Relaxed crystal structures

HfNiP (Pnma), relaxed in PBE:
{"group": "Pnma", "cell": {"a": 6.312, "b": 3.704, "c": 7.165}, "sites": [["Hf", "4c", 0.0203, 0.25, 0.6825], ["Ni", "4c", 0.1544, 0.25, 0.0665], ["P", "4c", 0.2775, 0.25, 0.387]]}

Ta3Ni3B2P (P-62m), relaxed in PBE:
{"group": "P-62m", "cell": {"a": 5.974, "c": 3.432}, "sites": [["Ta", "3g", 0.5799, 0, 0.5], ["Ni", "3f", 0.2589, 0, 0], ["B", "2c", "1/3", "2/3", 0], ["P", "1b", 0, 0, 0.5]]}

Ta2Ni2SiP (P21/m), relaxed in PBE:
{"group": "P2_1/m", "cell": {"a": 6.19, "b": 3.636, "c": 7.072, "beta": 89.08}, "sites": [["Ta", "2e", 0.0169, 0.25, 0.6689], ["Ta", "2e", 0.5188, 0.25, 0.8281], ["Ni", "2e", 0.1633, 0.25, 0.0772], ["Ni", "2e", 0.6525, 0.25, 0.4319], ["P", "2e", 0.2826, 0.25, 0.3811], ["Si", "2e", 0.7885, 0.25, 0.1157]]}

Ta3Ni3BP2 (P-62m), relaxed in PBE:
{"group": "P-62m", "cell": {"a": 5.986, "c": 3.621}, "sites": [["Ta", "3g", 0.6045, 0, 0.5], ["Ni", "3f", 0.2483, 0, 0], ["P", "2c", "1/3", "2/3", 0], ["B", "1b", 0, 0, 0.5]]}

Ta4Ni3P (I4/mcm), relaxed in PBE:
{"group": "I4/mcm", "cell": {"a": 9.706, "c": 4.945}, "sites": [["Ta", "16k", 0.078, 0.2177, 0], ["Ni", "4b", 0, 0.5, 0.25], ["Ni", "8h", 0.1579, 0.6579, 0], ["P", "4a", 0, 0, 0.25]]}

NbNiP (Pnma), relaxed in PBE:
{"group": "Pnma", "cell": {"a": 6.133, "b": 3.594, "c": 7.116}, "sites": [["Nb", "4c", 0.0223, 0.25, 0.6669], ["Ni", "4c", 0.1494, 0.25, 0.0672], ["P", "4c", 0.2814, 0.25, 0.3776]]}

Ta2Ni2SiP (Pmc21), relaxed in PBE:
{"group": "Pmc2_1", "cell": {"a": 3.633, "b": 7.082, "c": 6.185}, "sites": [["Ta", "2a", 0, 0.4169, 0.018], ["Ta", "2b", 0.5, 0.0773, 0.9801], ["Ni", "2a", 0, 0.8244, 0.1516], ["Ni", "2b", 0.5, 0.6822, 0.8393], ["P", "2a", 0, 0.1306, 0.2817], ["Si", "2b", 0.5, 0.3686, 0.713]]}
